Relaxed structures from a DFT study of Si on Ga's site at the threading edge (a-type) dislocation in GaN (P63mc)

They can include metastable forms and reference structures, such as a clean host or a free molecule. Learned potentials proposed many of the starting structures, and made any amorphous part.

The defect in the dipole's cell (Ga339N340Si, charge +1), relaxed in r2SCAN:
680
Lattice="27.1054 0 -0.0001 1.511 27.6512 -0.0001 0 0 10.3674" pbc="T T T"
Ga 17.975 9.811 0.003
Ga 21.074 9.775 0.005
Ga 14.91 9.944 0.001
Ga 24.165 9.854 0.003
Ga 27.196 10.043 0.001
Ga 19.52 12.547 0.011
Ga 22.579 12.569 0.011
Ga 16.494 12.692 0.005
Ga 25.592 12.762 0.004
Ga 13.5 12.897 0.001
Ga 1.446 13.057 -0.001
Ga 18.045 15.419 0.018
Ga 24.028 15.462 0.018
Ga 15.076 15.666 0.004
Ga 26.984 15.768 0.004
Ga 12.079 15.865 0.002
Ga 2.897 15.974 0.002
Ga 9.047 16.015 0.001
Ga 5.969 16.056 0
Ga 16.732 18.418 0.016
Ga 25.328 18.478 0.016
Ga 13.703 18.607 0.004
Ga 1.269 18.684 0.005
Ga 10.625 18.748 0.002
Ga 4.376 18.796 0.001
Ga 7.507 18.816 0.001
Ga 18.842 21.117 0.01
Ga 23.218 21.139 0.01
Ga 15.572 21.289 0.003
Ga 26.503 21.335 0.004
Ga 12.339 21.449 0
Ga 2.655 21.489 0.001
Ga 9.118 21.542 -0.001
Ga 5.892 21.557 -0.001
Ga 21.031 23.7 0.009
Ga 17.524 23.898 0.007
Ga 24.547 23.916 0.007
Ga 14.143 24.078 0.001
Ga 27.949 24.101 0.001
Ga 4.197 24.243 -0.001
Ga 19.346 26.493 0
Ga 22.719 26.495 0
Ga 15.941 26.662 0.001
Ga 26.139 26.665 0.001
Ga 2.442 26.842 0
Ga 12.554 26.839 -0.001
N 5.211 7.796 1.949
N 6.78 7.807 1.949
N 17.979 9.823 1.948
N 21.077 9.786 1.948
N 24.168 9.866 1.947
N 14.907 9.958 1.948
N 11.879 10.147 1.944
N 27.209 10.056 1.943
N 3.034 10.377 1.923
N 8.943 10.42 1.922
N 5.988 10.651 1.898
N 19.528 12.572 1.946
N 22.571 12.593 1.945
N 16.505 12.708 1.945
N 25.581 12.777 1.943
N 13.511 12.919 1.945
N 1.434 13.069 1.938
N 10.534 13.138 1.937
N 4.437 13.295 1.928
N 7.527 13.316 1.928
N 21.037 15.309 1.896
N 18.049 15.431 1.948
N 24.022 15.473 1.947
N 15.086 15.688 1.947
N 26.972 15.785 1.944
N 12.089 15.882 1.944
N 2.884 15.991 1.94
N 9.059 16.033 1.939
N 5.969 16.07 1.939
N 19.582 18.099 1.888
N 22.479 18.115 1.888
N 13.69 18.621 1.947
N 1.28 18.695 1.946
N 4.38 18.801 1.945
N 7.51 18.821 1.945
N 10.625 18.758 1.946
N 18.596 21.146 1.94
N 23.457 21.166 1.94
N 19.521 1.531 1.963
N 16.194 1.587 1.964
N 22.856 1.574 1.964
N 12.82 1.745 1.963
N 26.248 1.725 1.963
N 2.558 1.909 1.965
N 9.423 1.924 1.966
N 5.994 2.086 1.972
N 17.883 4.28 1.959
N 21.164 4.266 1.959
N 24.471 4.336 1.959
N 14.588 4.373 1.96
N 0.728 4.495 1.962
N 11.244 4.535 1.962
N 4.167 4.706 1.97
N 7.819 4.725 1.971
N 19.525 7.014 1.954
N 22.733 7.035 1.954
N 16.325 7.079 1.954
N 25.953 7.147 1.954
N 13.122 7.214 1.954
N 2.091 7.361 1.951
N 9.893 7.413 1.951
N 16.7 18.44 1.952
N 25.357 18.496 1.951
N 15.495 21.299 1.953
N 26.576 21.34 1.953
N 12.318 21.447 1.953
N 2.676 21.482 1.953
N 9.115 21.537 1.953
N 5.897 21.55 1.953
N 21.031 23.634 1.985
N 17.517 23.88 1.971
N 24.553 23.894 1.971
N 14.139 24.061 1.962
N 27.953 24.079 1.962
N 4.196 24.222 1.96
N 10.81 24.21 1.96
N 7.507 24.267 1.959
N 19.352 26.458 1.971
N 22.713 26.458 1.971
N 15.943 26.634 1.966
N 26.137 26.633 1.965
N 2.44 26.812 1.963
N 12.556 26.813 1.963
N 5.83 26.966 1.965
N 9.18 26.966 1.965
Ga 19.915 19.926 2.505
Ga 22.142 19.941 2.504
Ga 17.851 0.675 2.591
Ga 21.192 0.673 2.591
Ga 14.473 0.827 2.591
Ga 24.584 0.823 2.592
Ga 0.887 1 2.592
Ga 11.085 1.004 2.592
Ga 4.307 1.17 2.589
Ga 7.68 1.172 2.589
Ga 16.218 3.439 2.59
Ga 19.52 3.381 2.591
Ga 22.83 3.423 2.59
Ga 12.882 3.588 2.59
Ga 26.185 3.564 2.591
Ga 2.482 3.75 2.595
Ga 9.499 3.768 2.594
Ga 5.995 3.965 2.595
Ga 17.908 6.124 2.592
Ga 21.135 6.108 2.592
Ga 14.686 6.218 2.59
Ga 24.373 6.177 2.591
Ga 0.528 6.332 2.59
Ga 11.449 6.377 2.589
Ga 3.819 6.53 2.59
Ga 8.175 6.553 2.591
Ga 19.519 8.85 2.596
Ga 16.402 8.918 2.595
Ga 22.65 8.869 2.596
Ga 25.757 8.981 2.596
Ga 13.323 9.057 2.594
Ga 1.701 9.185 2.595
Ga 10.291 9.246 2.594
Ga 4.611 9.553 2.587
Ga 7.378 9.57 2.586
Ga 21.057 11.608 2.598
Ga 17.979 11.651 2.598
Ga 24.132 11.692 2.598
Ga 14.943 11.798 2.595
Ga 27.155 11.894 2.593
Ga 11.945 11.997 2.591
Ga 3.009 12.197 2.591
Ga 8.973 12.24 2.589
Ga 5.989 12.406 2.589
Ga 19.517 14.383 2.595
Ga 22.57 14.403 2.595
Ga 16.493 14.536 2.596
Ga 25.589 14.603 2.595
Ga 13.522 14.765 2.592
Ga 1.441 14.898 2.593
Ga 10.528 14.969 2.591
Ga 4.448 15.098 2.592
Ga 7.507 15.12 2.592
Ga 21.036 17.09 2.574
Ga 18.061 17.25 2.591
Ga 24.01 17.29 2.591
Ga 15.129 17.532 2.597
Ga 26.938 17.618 2.597
Ga 12.115 17.719 2.592
Ga 2.861 17.813 2.593
Ga 5.952 17.891 2.591
Ga 9.052 17.856 2.591
Ga 16.98 20.266 2.593
Ga 25.083 20.315 2.593
Ga 13.857 20.454 2.588
Ga 28.223 20.519 2.589
Ga 4.308 20.629 2.589
Ga 10.691 20.589 2.589
Ga 7.504 20.65 2.589
Ga 19.16 22.915 2.596
Ga 22.904 22.933 2.596
Ga 15.761 23.122 2.588
Ga 26.318 23.158 2.588
Ga 2.562 23.312 2.588
Ga 12.433 23.28 2.588
Ga 5.864 23.384 2.589
Ga 9.144 23.372 2.588
Ga 21.031 25.546 2.59
Ga 17.6 25.719 2.591
Ga 24.471 25.731 2.592
Ga 14.206 25.897 2.591
Ga 27.885 25.912 2.591
Ga 4.167 26.062 2.59
Ga 7.506 26.111 2.589
Ga 10.837 26.053 2.589
N 17.914 6.129 4.545
N 21.128 6.116 4.545
N 14.713 6.218 4.544
N 24.347 6.183 4.544
N 0.445 6.324 4.54
N 11.535 6.364 4.54
N 3.561 6.49 4.519
N 8.438 6.51 4.52
N 19.517 8.847 4.541
N 16.407 8.911 4.539
N 22.643 8.867 4.54
N 13.343 9.043 4.536
N 25.738 8.973 4.537
N 1.661 9.167 4.53
N 10.334 9.223 4.531
N 4.539 9.539 4.499
N 7.453 9.555 4.499
N 17.973 11.64 4.538
N 21.056 11.601 4.538
N 24.136 11.681 4.537
N 14.94 11.784 4.537
N 27.157 11.882 4.534
N 11.944 11.979 4.535
N 3.003 12.193 4.522
N 8.979 12.235 4.522
N 5.989 12.371 4.51
N 19.512 14.363 4.538
N 22.576 14.383 4.537
N 16.494 14.528 4.534
N 25.59 14.597 4.533
N 13.519 14.748 4.538
N 1.443 14.889 4.532
N 10.524 14.959 4.532
N 4.452 15.083 4.527
N 7.5 15.104 4.527
N 21.038 17.015 4.486
N 18.094 17.25 4.531
N 23.98 17.292 4.531
N 15.156 17.519 4.543
N 26.914 17.61 4.541
N 12.125 17.709 4.54
N 2.852 17.806 4.537
N 9.051 17.848 4.537
N 5.947 17.885 4.536
N 17.135 20.25 4.55
N 24.932 20.303 4.549
N 13.908 20.45 4.549
N 28.174 20.519 4.548
N 4.292 20.633 4.545
N 10.705 20.589 4.546
N 7.502 20.654 4.544
N 17.847 0.694 4.558
N 21.195 0.695 4.558
N 14.474 0.848 4.555
N 24.582 0.849 4.555
N 0.884 1.028 4.556
N 11.087 1.027 4.556
N 4.311 1.203 4.56
N 7.676 1.203 4.56
N 19.52 3.396 4.552
N 22.827 3.442 4.552
N 16.219 3.454 4.552
N 12.891 3.602 4.552
N 26.175 3.584 4.552
N 2.468 3.765 4.559
N 9.514 3.779 4.559
N 5.995 4.026 4.571
N 20.245 19.838 4.576
N 21.815 19.848 4.575
N 19.209 22.929 4.569
N 22.857 22.948 4.569
N 15.785 23.127 4.558
N 26.295 23.167 4.557
N 2.553 23.328 4.553
N 12.441 23.292 4.553
N 5.861 23.399 4.55
N 9.145 23.385 4.55
N 21.032 25.571 4.567
N 17.606 25.735 4.56
N 24.465 25.75 4.56
N 14.21 25.917 4.556
N 27.88 25.937 4.556
N 4.168 26.089 4.555
N 7.505 26.132 4.554
N 10.835 26.076 4.556
Ga 4.885 7.713 5.083
Ga 7.111 7.729 5.084
Ga 16.19 1.613 5.182
Ga 19.521 1.554 5.182
Ga 22.859 1.603 5.182
Ga 12.821 1.769 5.182
Ga 26.246 1.753 5.182
Ga 2.554 1.934 5.181
Ga 9.427 1.946 5.181
Ga 5.995 2.12 5.178
Ga 17.882 4.293 5.18
Ga 21.162 4.281 5.181
Ga 14.593 4.386 5.178
Ga 24.465 4.354 5.179
Ga 0.709 4.508 5.176
Ga 11.264 4.545 5.175
Ga 4.121 4.734 5.182
Ga 7.867 4.752 5.183
Ga 19.522 7.015 5.182
Ga 22.72 7.036 5.181
Ga 16.335 7.077 5.181
Ga 25.91 7.147 5.179
Ga 13.167 7.21 5.177
Ga 1.946 7.351 5.178
Ga 10.043 7.401 5.177
Ga 17.975 9.81 5.187
Ga 21.074 9.774 5.187
Ga 14.91 9.944 5.184
Ga 24.165 9.853 5.187
Ga 27.196 10.044 5.184
Ga 11.895 10.131 5.183
Ga 3.013 10.374 5.178
Ga 8.969 10.416 5.177
Ga 5.99 10.574 5.165
Ga 19.521 12.547 5.188
Ga 22.578 12.569 5.188
Ga 16.493 12.692 5.188
Ga 25.592 12.763 5.187
Ga 13.5 12.897 5.184
Ga 1.446 13.057 5.183
Ga 10.526 13.125 5.182
Ga 4.453 13.265 5.181
Ga 7.514 13.286 5.181
Ga 21.039 15.276 5.194
Ga 18.045 15.42 5.185
Ga 24.027 15.463 5.185
Ga 15.076 15.665 5.188
Ga 26.984 15.767 5.188
Ga 12.08 15.865 5.185
Ga 2.897 15.974 5.185
Ga 9.047 16.015 5.184
Ga 5.969 16.056 5.184
Ga 19.654 18.08 5.193
Ga 22.41 18.096 5.193
Ga 16.733 18.422 5.188
Ga 25.327 18.482 5.189
Ga 13.703 18.608 5.188
Ga 1.269 18.684 5.189
Ga 10.625 18.748 5.186
Ga 4.376 18.796 5.186
Ga 7.507 18.816 5.185
Ga 18.843 21.111 5.186
Ga 23.216 21.133 5.185
Ga 15.572 21.29 5.185
Ga 26.502 21.335 5.185
Ga 12.338 21.449 5.183
Ga 2.655 21.489 5.184
Ga 9.117 21.542 5.183
Ga 5.892 21.558 5.183
Ga 21.031 23.697 5.192
Ga 17.525 23.896 5.189
Ga 24.546 23.914 5.189
Ga 14.143 24.078 5.184
Ga 27.949 24.101 5.185
Ga 4.197 24.243 5.183
Ga 10.808 24.227 5.182
Ga 7.506 24.284 5.182
Ga 19.346 26.492 5.183
Ga 22.719 26.494 5.183
Ga 15.941 26.661 5.185
Ga 26.139 26.665 5.185
Ga 2.442 26.842 5.183
Ga 12.554 26.839 5.183
Ga 5.834 26.993 5.181
Ga 9.176 26.992 5.181
N 19.521 1.53 7.147
N 16.195 1.587 7.148
N 22.855 1.573 7.148
N 12.821 1.744 7.147
N 26.247 1.724 7.147
N 2.557 1.909 7.149
N 9.424 1.923 7.149
N 17.883 4.281 7.143
N 21.164 4.267 7.142
N 24.47 4.337 7.143
N 14.589 4.373 7.143
N 0.727 4.496 7.146
N 11.244 4.535 7.146
N 19.525 7.016 7.138
N 22.732 7.037 7.138
N 16.326 7.081 7.138
N 13.123 7.214 7.138
N 25.951 7.15 7.138
N 2.091 7.361 7.134
N 9.894 7.414 7.135
N 5.211 7.797 7.132
N 6.78 7.807 7.133
N 17.984 9.832 7.132
N 21.077 9.793 7.132
N 24.164 9.873 7.131
N 14.908 9.958 7.131
N 11.88 10.148 7.128
N 27.209 10.056 7.127
N 3.033 10.378 7.106
N 8.943 10.42 7.106
N 5.987 10.651 7.082
N 19.541 12.596 7.126
N 22.558 12.617 7.125
N 16.506 12.707 7.128
N 25.579 12.777 7.126
N 13.513 12.92 7.129
N 1.432 13.07 7.122
N 10.535 13.139 7.121
N 4.436 13.295 7.112
N 7.527 13.316 7.112
N 18.045 15.423 7.117
N 24.026 15.465 7.116
N 15.09 15.689 7.132
N 26.968 15.785 7.129
N 12.091 15.883 7.127
N 2.883 15.992 7.123
N 9.059 16.033 7.123
N 5.969 16.07 7.122
N 16.737 18.433 7.13
N 25.32 18.489 7.129
N 13.702 18.621 7.131
N 1.267 18.694 7.13
N 4.376 18.801 7.129
N 7.51 18.821 7.129
N 10.63 18.757 7.13
N 18.599 21.124 7.121
N 23.454 21.144 7.12
N 15.498 21.294 7.137
N 26.573 21.335 7.136
N 12.319 21.446 7.137
N 2.674 21.481 7.136
N 5.897 21.55 7.136
N 9.115 21.536 7.136
N 14.14 24.059 7.146
N 27.951 24.076 7.145
N 4.196 24.221 7.144
N 10.81 24.209 7.144
N 7.507 24.267 7.143
N 15.945 26.632 7.149
N 26.136 26.63 7.149
N 2.439 26.811 7.147
N 12.557 26.812 7.147
N 5.83 26.966 7.149
N 9.18 26.966 7.149
N 5.994 2.086 7.156
N 4.166 4.706 7.154
N 7.819 4.725 7.155
N 21.037 15.443 7.161
N 19.677 17.991 7.157
N 22.385 18.006 7.156
N 21.031 23.626 7.169
N 17.52 23.872 7.155
N 24.55 23.886 7.154
N 19.352 26.456 7.154
N 22.712 26.455 7.154
Ga 19.918 19.92 7.692
Ga 22.138 19.936 7.692
Ga 17.851 0.673 7.774
Ga 21.192 0.671 7.774
Ga 14.474 0.825 7.775
Ga 24.583 0.821 7.775
Ga 0.886 0.999 7.776
Ga 11.086 1.003 7.776
Ga 4.307 1.17 7.773
Ga 7.681 1.172 7.773
Ga 16.218 3.438 7.774
Ga 19.52 3.381 7.774
Ga 22.83 3.423 7.774
Ga 12.883 3.588 7.774
Ga 26.184 3.564 7.774
Ga 2.482 3.75 7.778
Ga 9.499 3.768 7.778
Ga 5.995 3.965 7.779
Ga 17.909 6.125 7.776
Ga 21.135 6.109 7.776
Ga 14.687 6.219 7.774
Ga 24.373 6.178 7.775
Ga 0.527 6.333 7.773
Ga 11.45 6.377 7.772
Ga 3.818 6.53 7.774
Ga 8.175 6.553 7.774
Ga 16.405 8.922 7.779
Ga 19.521 8.852 7.78
Ga 22.649 8.872 7.78
Ga 25.754 8.985 7.779
Ga 13.324 9.057 7.778
Ga 1.701 9.185 7.779
Ga 10.291 9.246 7.778
Ga 4.611 9.553 7.771
Ga 7.378 9.57 7.77
Ga 21.057 11.614 7.785
Ga 17.986 11.66 7.781
Ga 24.125 11.701 7.781
Ga 14.944 11.797 7.779
Ga 27.154 11.893 7.777
Ga 11.946 11.998 7.775
Ga 3.008 12.197 7.774
Ga 8.973 12.241 7.773
Ga 5.988 12.407 7.773
Ga 19.506 14.397 7.788
Ga 22.582 14.418 7.788
Ga 16.491 14.532 7.781
Ga 25.592 14.599 7.78
Ga 13.523 14.767 7.776
Ga 1.44 14.899 7.777
Ga 10.529 14.97 7.775
Ga 4.447 15.099 7.776
Ga 7.507 15.12 7.775
Si 21.036 17.093 7.757
Ga 18.059 17.221 7.79
Ga 24.012 17.262 7.789
Ga 15.144 17.533 7.777
Ga 26.923 17.619 7.778
Ga 12.122 17.719 7.775
Ga 2.855 17.813 7.777
Ga 5.951 17.891 7.775
Ga 9.054 17.856 7.775
Ga 16.98 20.263 7.783
Ga 25.084 20.312 7.783
Ga 13.858 20.455 7.773
Ga 28.222 20.519 7.774
Ga 4.307 20.628 7.773
Ga 10.692 20.588 7.773
Ga 7.504 20.65 7.773
Ga 19.161 22.908 7.78
Ga 22.903 22.926 7.78
Ga 15.762 23.119 7.772
Ga 26.317 23.155 7.772
Ga 2.562 23.311 7.772
Ga 12.433 23.279 7.772
Ga 5.864 23.384 7.772
Ga 9.144 23.372 7.772
Ga 21.031 25.543 7.774
Ga 17.601 25.715 7.775
Ga 24.469 25.726 7.775
Ga 14.207 25.896 7.774
Ga 27.884 25.911 7.775
Ga 4.167 26.062 7.773
Ga 7.506 26.111 7.773
Ga 10.837 26.052 7.773
N 21.038 17.025 9.516
N 17.847 0.695 9.742
N 21.195 0.695 9.742
N 14.474 0.849 9.739
N 24.582 0.85 9.739
N 0.884 1.028 9.74
N 11.087 1.027 9.74
N 4.311 1.203 9.744
N 7.676 1.203 9.744
N 19.52 3.396 9.735
N 22.827 3.442 9.735
N 16.219 3.454 9.735
N 12.891 3.602 9.735
N 26.175 3.584 9.735
N 2.468 3.765 9.742
N 9.514 3.779 9.743
N 17.914 6.129 9.729
N 21.128 6.116 9.729
N 14.713 6.218 9.727
N 24.347 6.184 9.727
N 0.445 6.325 9.723
N 11.535 6.364 9.723
N 3.561 6.49 9.703
N 8.438 6.51 9.703
N 19.518 8.848 9.724
N 16.407 8.911 9.722
N 22.642 8.868 9.723
N 13.343 9.043 9.72
N 25.738 8.973 9.719
N 1.661 9.167 9.714
N 10.334 9.223 9.715
N 4.539 9.539 9.683
N 7.454 9.556 9.683
N 17.974 11.641 9.719
N 21.057 11.604 9.722
N 24.134 11.683 9.718
N 14.94 11.784 9.72
N 27.157 11.882 9.717
N 11.944 11.979 9.719
N 3.003 12.193 9.706
N 8.98 12.235 9.706
N 5.989 12.371 9.693
N 19.501 14.362 9.711
N 22.587 14.383 9.711
N 16.496 14.529 9.72
N 25.589 14.597 9.718
N 13.52 14.748 9.721
N 1.443 14.89 9.716
N 10.524 14.959 9.716
N 4.452 15.083 9.71
N 7.5 15.104 9.71
N 18.089 17.241 9.712
N 23.986 17.283 9.711
N 15.158 17.52 9.723
N 26.912 17.611 9.721
N 12.125 17.709 9.723
N 2.851 17.806 9.72
N 9.051 17.848 9.72
N 5.947 17.885 9.719
N 20.246 19.857 9.73
N 21.815 19.868 9.729
N 17.137 20.247 9.737
N 24.931 20.3 9.737
N 13.908 20.45 9.733
N 28.174 20.519 9.732
N 4.291 20.633 9.729
N 10.705 20.589 9.729
N 7.502 20.654 9.728
N 15.785 23.126 9.741
N 26.294 23.167 9.741
N 2.552 23.328 9.736
N 12.441 23.291 9.736
N 5.861 23.399 9.734
N 9.145 23.385 9.734
N 17.606 25.736 9.743
N 24.465 25.751 9.742
N 14.21 25.917 9.739
N 27.88 25.937 9.739
N 4.168 26.089 9.739
N 7.505 26.132 9.738
N 10.835 26.076 9.739
N 5.995 4.026 9.755
N 19.209 22.931 9.751
N 22.858 22.95 9.75
N 21.032 25.572 9.75
Ga 4.885 7.713 10.267
Ga 7.111 7.73 10.268
Ga 5.99 10.574 10.348
Ga 21.038 15.269 10.346
Ga 19.646 18.1 10.346
Ga 22.417 18.117 10.347
Ga 16.189 1.613 10.365
Ga 19.521 1.554 10.365
Ga 22.859 1.603 10.365
Ga 12.821 1.769 10.365
Ga 26.246 1.754 10.366
Ga 2.554 1.934 10.365
Ga 9.427 1.946 10.365
Ga 5.995 2.12 10.362
Ga 17.882 4.294 10.364
Ga 21.162 4.281 10.364
Ga 14.593 4.386 10.362
Ga 24.465 4.354 10.363
Ga 0.709 4.509 10.36
Ga 11.264 4.545 10.359
Ga 4.121 4.734 10.366
Ga 7.867 4.752 10.366
Ga 19.523 7.015 10.366
Ga 22.719 7.037 10.365
Ga 16.335 7.078 10.364
Ga 25.909 7.147 10.362
Ga 13.167 7.21 10.361
Ga 1.946 7.351 10.362
Ga 10.043 7.401 10.361
Ga 11.895 10.131 10.366
Ga 3.013 10.374 10.361
Ga 8.969 10.416 10.36
Ga 10.526 13.125 10.366
Ga 4.453 13.265 10.364
Ga 7.514 13.286 10.364
Ga 10.808 24.227 10.366
Ga 7.506 24.284 10.366
Ga 5.834 26.993 10.365
Ga 9.176 26.992 10.365
